Relaxed structures from a DFT study of SiHF2 adsorbed on Si-terminated PtSi(011) (axes b < a < c)

They can include metastable forms and reference structures, such as a clean host or a free molecule. Learned potentials proposed many of the starting structures, and made any amorphous part.

A slab (F2HPt48Si49), relaxed in rev-vdW-DF2 with the first 48 atoms held:
100
Lattice="13.2958 0 0 -5.9615 11.8844 0 0 0 25" pbc="T T F"
Si 6.135 1.099 6
Si 12.101 1.52 6
Si 1.321 4.07 6
Si 7.286 4.491 6
Si -3.494 7.041 6
Si 2.472 7.462 6
Si 4.988 10.012 6
Si -2.342 10.433 6
Pt 3.877 0.831 6.859
Pt 8.06 2.352 6.859
Pt -0.938 3.802 6.859
Pt 3.245 5.323 6.859
Pt 7.544 6.773 6.859
Pt -1.569 8.294 6.859
Pt 2.729 9.744 6.859
Pt 6.912 11.265 6.859
Pt 10.164 0.376 7.21
Pt 1.167 1.826 7.21
Pt 5.35 3.347 7.21
Pt 9.648 4.797 7.21
Pt 0.535 6.318 7.21
Pt 4.834 7.768 7.21
Pt -4.279 9.289 7.21
Pt 0.019 10.739 7.21
Si 7.906 0.108 8.069
Si 10.422 2.658 8.069
Si 3.091 3.079 8.069
Si 5.607 5.629 8.069
Si -1.723 6.051 8.069
Si 0.793 8.601 8.069
Si 6.758 9.022 8.069
Si -4.021 11.572 8.069
Si 4.608 0.151 9.099
Si 7.124 2.701 9.099
Si -0.206 3.122 9.099
Si 2.31 5.672 9.099
Si 8.275 6.093 9.099
Si -2.505 8.643 9.099
Si 3.461 9.065 9.099
Si 5.977 11.615 9.099
Pt 0.567 0.984 9.958
Pt 4.866 2.433 9.958
Pt 9.049 3.955 9.958
Pt 0.051 5.405 9.958
Pt 4.234 6.926 9.958
Pt 8.533 8.376 9.958
Pt -0.58 9.897 9.958
Pt 3.719 11.347 9.958
Pt 6.95 0.474 10.264
Pt 11.172 1.972 10.261
Pt 2.139 3.446 10.269
Pt 6.359 4.941 10.265
Pt -2.679 6.417 10.264
Pt 1.544 7.914 10.268
Pt 5.805 9.386 10.265
Pt -3.258 10.875 10.268
Si 2.859 1.299 11.111
Si 8.941 1.642 11.119
Si -1.973 4.275 11.122
Si 4.128 4.615 11.125
Si 6.511 7.242 11.122
Si -0.691 7.585 11.12
Si 1.692 10.217 11.118
Si 7.802 10.547 11.099
Si -0.448 1.234 12.289
Si 5.531 1.66 12.288
Si 8.041 4.206 12.291
Si 0.71 4.627 12.283
Si 3.218 7.171 12.292
Si 9.182 7.601 12.295
Si -1.608 10.154 12.283
Si 4.362 10.566 12.28
Pt 1.538 2.434 13.03
Pt 10.021 5.414 13.045
Pt 0.889 6.938 13.048
Pt 5.193 8.378 13.036
Pt 0.378 11.349 13.041
Pt 10.532 0.985 13.055
Pt 5.718 3.966 13.053
Pt -3.929 9.902 13.1
Pt 3.583 0.449 13.215
Pt 7.832 1.905 13.197
Pt -1.243 3.407 13.207
Pt 3.008 4.878 13.2
Pt 7.231 6.378 13.209
Pt -1.809 7.868 13.196
Pt 2.412 9.349 13.201
Pt 6.672 10.81 13.166
Si 1.297 0.185 14.096
Si 3.807 2.728 14.15
Si 9.769 3.149 14.163
Si -1.011 5.707 14.155
Si 4.949 6.123 14.175
Si 7.462 8.668 14.154
Si 0.132 9.1 14.168
Si 2.653 11.637 14.164
Si 0.677 0.589 16.32
H -0.585 1.351 16.504
F 1.853 1.405 17.047
F -5.434 11.073 17.09

A slab (F2HPt48Si49), relaxed in rev-vdW-DF2 with the first 48 atoms held:
100
Lattice="13.2958 0 0 -5.9615 11.8844 0 0 0 25" pbc="T T F"
Si 6.135 1.099 6
Si 12.101 1.52 6
Si 1.321 4.07 6
Si 7.286 4.491 6
Si -3.494 7.041 6
Si 2.472 7.462 6
Si 4.988 10.012 6
Si -2.342 10.433 6
Pt 3.877 0.831 6.859
Pt 8.06 2.352 6.859
Pt -0.938 3.802 6.859
Pt 3.245 5.323 6.859
Pt 7.544 6.773 6.859
Pt -1.569 8.294 6.859
Pt 2.729 9.744 6.859
Pt 6.912 11.265 6.859
Pt 10.164 0.376 7.21
Pt 1.167 1.826 7.21
Pt 5.35 3.347 7.21
Pt 9.648 4.797 7.21
Pt 0.535 6.318 7.21
Pt 4.834 7.768 7.21
Pt -4.279 9.289 7.21
Pt 0.019 10.739 7.21
Si 7.906 0.108 8.069
Si 10.422 2.658 8.069
Si 3.091 3.079 8.069
Si 5.607 5.629 8.069
Si -1.723 6.051 8.069
Si 0.793 8.601 8.069
Si 6.758 9.022 8.069
Si -4.021 11.572 8.069
Si 4.608 0.151 9.099
Si 7.124 2.701 9.099
Si -0.206 3.122 9.099
Si 2.31 5.672 9.099
Si 8.275 6.093 9.099
Si -2.505 8.643 9.099
Si 3.461 9.065 9.099
Si 5.977 11.615 9.099
Pt 0.567 0.984 9.958
Pt 4.866 2.433 9.958
Pt 9.049 3.955 9.958
Pt 0.051 5.405 9.958
Pt 4.234 6.926 9.958
Pt 8.533 8.376 9.958
Pt -0.58 9.897 9.958
Pt 3.719 11.347 9.958
Pt 6.95 0.475 10.264
Pt 11.172 1.972 10.268
Pt 2.138 3.444 10.265
Pt 6.37 4.933 10.268
Pt -2.679 6.416 10.264
Pt 1.543 7.914 10.261
Pt 5.807 9.388 10.269
Pt -3.269 10.883 10.265
Si 2.844 1.3 11.122
Si 8.938 1.643 11.12
Si -1.975 4.275 11.118
Si 4.134 4.605 11.099
Si 6.526 7.242 11.111
Si -0.688 7.584 11.12
Si 1.694 10.217 11.122
Si 7.796 10.558 11.125
Si -0.449 1.23 12.292
Si 5.515 1.659 12.295
Si 8.021 4.213 12.283
Si 0.695 4.624 12.28
Si 3.22 7.176 12.289
Si 9.199 7.602 12.288
Si -1.587 10.149 12.291
Si 4.377 10.569 12.283
Pt 10.518 0.996 13.048
Pt 1.526 2.436 13.036
Pt 10.007 5.407 13.041
Pt 5.206 8.377 13.03
Pt 0.392 11.357 13.045
Pt 5.7 3.96 13.1
Pt 0.904 6.928 13.055
Pt -3.911 9.909 13.053
Pt 3.565 0.436 13.209
Pt 7.82 1.927 13.196
Pt -1.255 3.407 13.201
Pt 3.006 4.869 13.167
Pt 7.25 6.392 13.215
Pt -1.797 7.848 13.197
Pt 2.424 9.35 13.207
Pt 6.676 10.821 13.2
Si 4.964 6.128 14.096
Si 1.283 0.181 14.175
Si 3.795 2.727 14.154
Si 9.761 3.158 14.168
Si -1.013 5.696 14.164
Si 7.474 8.671 14.15
Si 0.141 9.092 14.163
Si 2.656 11.65 14.155
Si 4.347 6.522 16.323
H 3.085 7.284 16.508
F 4.198 5.118 17.087
F 5.525 7.331 17.055

A slab (F2HPt48Si49), relaxed in rev-vdW-DF2 with the first 48 atoms held:
100
Lattice="13.2958 0 0 -5.9615 11.8844 0 0 0 25" pbc="T T F"
Si 6.135 1.099 6
Si 12.101 1.52 6
Si 1.321 4.07 6
Si 7.286 4.491 6
Si -3.494 7.041 6
Si 2.472 7.462 6
Si 4.988 10.012 6
Si -2.342 10.433 6
Pt 3.877 0.831 6.859
Pt 8.06 2.352 6.859
Pt -0.938 3.802 6.859
Pt 3.245 5.323 6.859
Pt 7.544 6.773 6.859
Pt -1.569 8.294 6.859
Pt 2.729 9.744 6.859
Pt 6.912 11.265 6.859
Pt 10.164 0.376 7.21
Pt 1.167 1.826 7.21
Pt 5.35 3.347 7.21
Pt 9.648 4.797 7.21
Pt 0.535 6.318 7.21
Pt 4.834 7.768 7.21
Pt -4.279 9.289 7.21
Pt 0.019 10.739 7.21
Si 7.906 0.108 8.069
Si 10.422 2.658 8.069
Si 3.091 3.079 8.069
Si 5.607 5.629 8.069
Si -1.723 6.051 8.069
Si 0.793 8.601 8.069
Si 6.758 9.022 8.069
Si -4.021 11.572 8.069
Si 4.608 0.151 9.099
Si 7.124 2.701 9.099
Si -0.206 3.122 9.099
Si 2.31 5.672 9.099
Si 8.275 6.093 9.099
Si -2.505 8.643 9.099
Si 3.461 9.065 9.099
Si 5.977 11.615 9.099
Pt 0.567 0.984 9.958
Pt 4.866 2.433 9.958
Pt 9.049 3.955 9.958
Pt 0.051 5.405 9.958
Pt 4.234 6.926 9.958
Pt 8.533 8.376 9.958
Pt -0.58 9.897 9.958
Pt 3.719 11.347 9.958
Pt 6.941 0.477 10.267
Pt 11.176 1.972 10.269
Pt 2.141 3.443 10.268
Pt 6.362 4.939 10.264
Pt -2.676 6.415 10.265
Pt 1.546 7.911 10.264
Pt 5.808 9.384 10.26
Pt -3.265 10.882 10.265
Si 2.849 1.298 11.12
Si 8.934 1.653 11.111
Si -1.967 4.274 11.126
Si 4.133 4.608 11.118
Si 6.513 7.242 11.12
Si -0.687 7.582 11.123
Si 1.689 10.216 11.099
Si 7.8 10.552 11.121
Si -0.423 1.224 12.282
Si 5.556 1.631 12.283
Si 8.059 4.202 12.289
Si 0.726 4.608 12.292
Si 3.246 7.153 12.28
Si 9.209 7.588 12.291
Si -1.565 10.129 12.296
Si 4.398 10.552 12.289
Pt 10.541 0.982 13.028
Pt 1.561 2.421 13.048
Pt 5.734 3.942 13.042
Pt 0.919 6.914 13.036
Pt -3.895 9.899 13.047
Pt 10.037 5.403 13.054
Pt 5.215 8.369 13.05
Pt 0.408 11.328 13.099
Pt 3.602 0.426 13.196
Pt 7.848 1.918 13.215
Pt -1.228 3.391 13.201
Pt 3.034 4.863 13.201
Pt 7.247 6.369 13.197
Pt -1.783 7.838 13.21
Pt 2.429 9.329 13.169
Pt 6.698 10.816 13.203
Si 2.678 11.64 14.089
Si 1.314 0.171 14.156
Si 3.833 2.714 14.167
Si 9.786 3.139 14.153
Si -0.987 5.684 14.176
Si 4.971 6.105 14.161
Si 7.487 8.659 14.163
Si 0.161 9.072 14.156
Si 3.298 11.393 16.334
F 4.595 10.454 16.451
H 9.566 0.794 17.02
F 2.12 10.66 17.14

A slab (F2HPt48Si49), relaxed in rev-vdW-DF2 with the first 48 atoms held:
100
Lattice="13.2958 0 0 -5.9615 11.8844 0 0 0 25" pbc="T T F"
Si 6.135 1.099 6
Si 12.101 1.52 6
Si 1.321 4.07 6
Si 7.286 4.491 6
Si -3.494 7.041 6
Si 2.472 7.462 6
Si 4.988 10.012 6
Si -2.342 10.433 6
Pt 3.877 0.831 6.859
Pt 8.06 2.352 6.859
Pt -0.938 3.802 6.859
Pt 3.245 5.323 6.859
Pt 7.544 6.773 6.859
Pt -1.569 8.294 6.859
Pt 2.729 9.744 6.859
Pt 6.912 11.265 6.859
Pt 10.164 0.376 7.21
Pt 1.167 1.826 7.21
Pt 5.35 3.347 7.21
Pt 9.648 4.797 7.21
Pt 0.535 6.318 7.21
Pt 4.834 7.768 7.21
Pt -4.279 9.289 7.21
Pt 0.019 10.739 7.21
Si 7.906 0.108 8.069
Si 10.422 2.658 8.069
Si 3.091 3.079 8.069
Si 5.607 5.629 8.069
Si -1.723 6.051 8.069
Si 0.793 8.601 8.069
Si 6.758 9.022 8.069
Si -4.021 11.572 8.069
Si 4.608 0.151 9.099
Si 7.124 2.701 9.099
Si -0.206 3.122 9.099
Si 2.31 5.672 9.099
Si 8.275 6.093 9.099
Si -2.505 8.643 9.099
Si 3.461 9.065 9.099
Si 5.977 11.615 9.099
Pt 0.567 0.984 9.958
Pt 4.866 2.433 9.958
Pt 9.049 3.955 9.958
Pt 0.051 5.405 9.958
Pt 4.234 6.926 9.958
Pt 8.533 8.376 9.958
Pt -0.58 9.897 9.958
Pt 3.719 11.347 9.958
Pt 6.953 0.473 10.265
Pt 11.175 1.969 10.264
Pt 2.141 3.442 10.26
Pt 6.364 4.94 10.265
Pt -2.688 6.419 10.267
Pt 1.548 7.914 10.269
Pt 5.808 9.385 10.268
Pt -3.266 10.882 10.264
Si 2.846 1.3 11.12
Si 8.942 1.64 11.123
Si -1.978 4.273 11.1
Si 4.133 4.609 11.121
Si 6.516 7.24 11.12
Si -0.694 7.595 11.111
Si 1.7 10.217 11.126
Si 7.8 10.55 11.118
Si -0.422 1.211 12.28
Si 5.542 1.646 12.291
Si 8.064 4.187 12.296
Si 0.73 4.61 12.289
Si 3.243 7.166 12.282
Si 9.223 7.573 12.282
Si -1.569 10.144 12.289
Si 4.393 10.55 12.292
Pt 10.548 0.972 13.036
Pt 1.548 2.426 13.05
Pt 5.734 3.956 13.047
Pt 0.913 6.925 13.029
Pt 5.228 8.363 13.047
Pt -3.895 9.884 13.041
Pt 10.037 5.385 13.099
Pt 0.408 11.345 13.053
Pt 3.58 0.426 13.197
Pt 7.846 1.896 13.209
Pt -1.238 3.386 13.17
Pt 3.031 4.873 13.202
Pt 7.269 6.369 13.196
Pt -1.78 7.86 13.214
Pt 2.439 9.334 13.201
Pt 6.701 10.805 13.201
Si -0.989 5.698 14.091
Si 1.304 0.163 14.161
Si 3.819 2.717 14.162
Si 9.789 3.13 14.156
Si 4.981 6.113 14.155
Si 7.5 8.656 14.167
Si 0.157 9.082 14.152
Si 2.68 11.626 14.175
Si -0.377 5.436 16.336
F 0.913 4.487 16.452
H -0.066 6.716 17.028
F -1.562 4.707 17.137

A slab (F2HPt48Si49), relaxed in rev-vdW-DF2 with the first 48 atoms held:
100
Lattice="13.2958 0 0 -5.9615 11.8844 0 0 0 25" pbc="T T F"
Si 6.135 1.099 6
Si 12.101 1.52 6
Si 1.321 4.07 6
Si 7.286 4.491 6
Si -3.494 7.041 6
Si 2.472 7.462 6
Si 4.988 10.012 6
Si -2.342 10.433 6
Pt 3.877 0.831 6.859
Pt 8.06 2.352 6.859
Pt -0.938 3.802 6.859
Pt 3.245 5.323 6.859
Pt 7.544 6.773 6.859
Pt -1.569 8.294 6.859
Pt 2.729 9.744 6.859
Pt 6.912 11.265 6.859
Pt 10.164 0.376 7.21
Pt 1.167 1.826 7.21
Pt 5.35 3.347 7.21
Pt 9.648 4.797 7.21
Pt 0.535 6.318 7.21
Pt 4.834 7.768 7.21
Pt -4.279 9.289 7.21
Pt 0.019 10.739 7.21
Si 7.906 0.108 8.069
Si 10.422 2.658 8.069
Si 3.091 3.079 8.069
Si 5.607 5.629 8.069
Si -1.723 6.051 8.069
Si 0.793 8.601 8.069
Si 6.758 9.022 8.069
Si -4.021 11.572 8.069
Si 4.608 0.151 9.099
Si 7.124 2.701 9.099
Si -0.206 3.122 9.099
Si 2.31 5.672 9.099
Si 8.275 6.093 9.099
Si -2.505 8.643 9.099
Si 3.461 9.065 9.099
Si 5.977 11.615 9.099
Pt 0.567 0.984 9.958
Pt 4.866 2.433 9.958
Pt 9.049 3.955 9.958
Pt 0.051 5.405 9.958
Pt 4.234 6.926 9.958
Pt 8.533 8.376 9.958
Pt -0.58 9.897 9.958
Pt 3.719 11.347 9.958
Pt 6.955 0.471 10.26
Pt 11.178 1.969 10.265
Pt 2.126 3.449 10.267
Pt 6.362 4.943 10.269
Pt -2.673 6.414 10.268
Pt 1.548 7.91 10.264
Pt 5.806 9.386 10.265
Pt -3.269 10.882 10.265
Si 2.836 1.303 11.099
Si 8.947 1.638 11.121
Si -1.965 4.269 11.12
Si 4.12 4.623 11.111
Si 6.514 7.245 11.125
Si -0.681 7.579 11.118
Si 1.699 10.213 11.12
Si 7.795 10.553 11.122
Si -0.415 1.216 12.297
Si 5.545 1.637 12.289
Si 8.057 4.194 12.283
Si 0.742 4.602 12.283
Si 3.244 7.174 12.289
Si 9.207 7.577 12.291
Si -1.568 10.123 12.279
Si 4.395 10.559 12.292
Pt 10.549 0.985 13.047
Pt 5.725 3.951 13.031
Pt 10.043 5.391 13.047
Pt 0.919 6.913 13.042
Pt -3.896 9.883 13.036
Pt 0.4 11.338 13.049
Pt 1.558 2.415 13.1
Pt 5.222 8.375 13.053
Pt 3.576 0.412 13.167
Pt 7.845 1.901 13.203
Pt -1.211 3.397 13.196
Pt 3.034 4.891 13.214
Pt 7.252 6.361 13.2
Pt -1.781 7.834 13.201
Pt 2.433 9.34 13.198
Pt 6.7 10.809 13.209
Si 3.827 2.727 14.091
Si 1.31 0.159 14.157
Si 9.795 3.141 14.155
Si -0.982 5.685 14.168
Si 4.972 6.111 14.151
Si 7.494 8.655 14.175
Si 0.157 9.075 14.162
Si 2.672 11.631 14.164
Si 4.328 2.335 16.346
F 5.649 1.431 16.471
H 3.238 1.662 17.104
F 4.655 3.731 17.068
